Computed properties of MoPt2Cu (I4/mmm)

MoPt2Cu was derived from VPd2Cu (I4/mmm; itself a constructed crystal) by replacing V by Mo, then replacing Pd by Pt.

How was it computed?
r2SCAN: meta-GGA DFT (VASP), gave the structure
MACE-MPA-0: machine-learned potential, relaxed for itself
r2SCAN-L: meta-GGA DFT (VASP), at the r2SCAN geometry
LDA: all-electron DFT (FLEUR), at the r2SCAN geometry

Computing times, on virtual CPUs of a shared Intel Xeon server
Method | k-points | One run
r2SCAN (VASP) | 14×14×14 | not given
r2SCAN (GPAW) | 14×14×14 | 4.4 min on 8 CPUs
LDA (FLEUR) | 14×14×14 | not given
r2SCAN-L (VASP) | 14×14×14 | not given
MACE-MPA-0 | n/a | under 1 s on 1 CPU
One run is the wall time to compute the 4-atom cell from scratch, at fixed geometry with those k-points, plus any analysis of its bands, orbitals and charges, which differs between methods.

The Fermi velocity is from interpolated bands, which at times puts it 10 to 20% too low. r2SCAN-L is an orbital-free form of r2SCAN, which takes the density's Laplacian in place of the kinetic energy density. The density of states is a broadened average over interpolated bands, and can be 20% or more from the value at the Fermi level itself.

Where are the atoms?
data_MoPt2Cu
_symmetry_space_group_name_H-M 'I4/mmm'
_symmetry_Int_Tables_number 139
_cell_length_a 3.835
_cell_length_b 3.835
_cell_length_c 7.817
_cell_angle_alpha 90
_cell_angle_beta 90
_cell_angle_gamma 90
loop_
_atom_site_label
_atom_site_fract_x
_atom_site_fract_y
_atom_site_fract_z
Mo1 0 0 0
Cu1 0 0 0.5
Pt1 0 0.5 0.25

What does the calculation predict?
Property | Method and value
Formation energy (eV/atom) | r2SCAN gives −0.184, MACE-MPA-0 gives −0.209
Volume per atom (Å³) | r2SCAN gives 14.37, MACE-MPA-0 gives 14.47
Bulk modulus (GPa) | MACE-MPA-0 gives 263
Density of states at E_F (states/eV per atom) | r2SCAN gives 0.75, r2SCAN-L gives 0.81, LDA gives 0.83
Mean Fermi velocity (10⁵ m/s) | r2SCAN gives 3.2, r2SCAN-L gives 3.1, LDA gives 3.0

It has no band gap in r2SCAN, and the states at the Fermi level are mainly Mo d and Pt d.

What is known of its stability?
At 0 K, MACE-MPA-0 finds no imaginary vibration in a supercell of 32 atoms.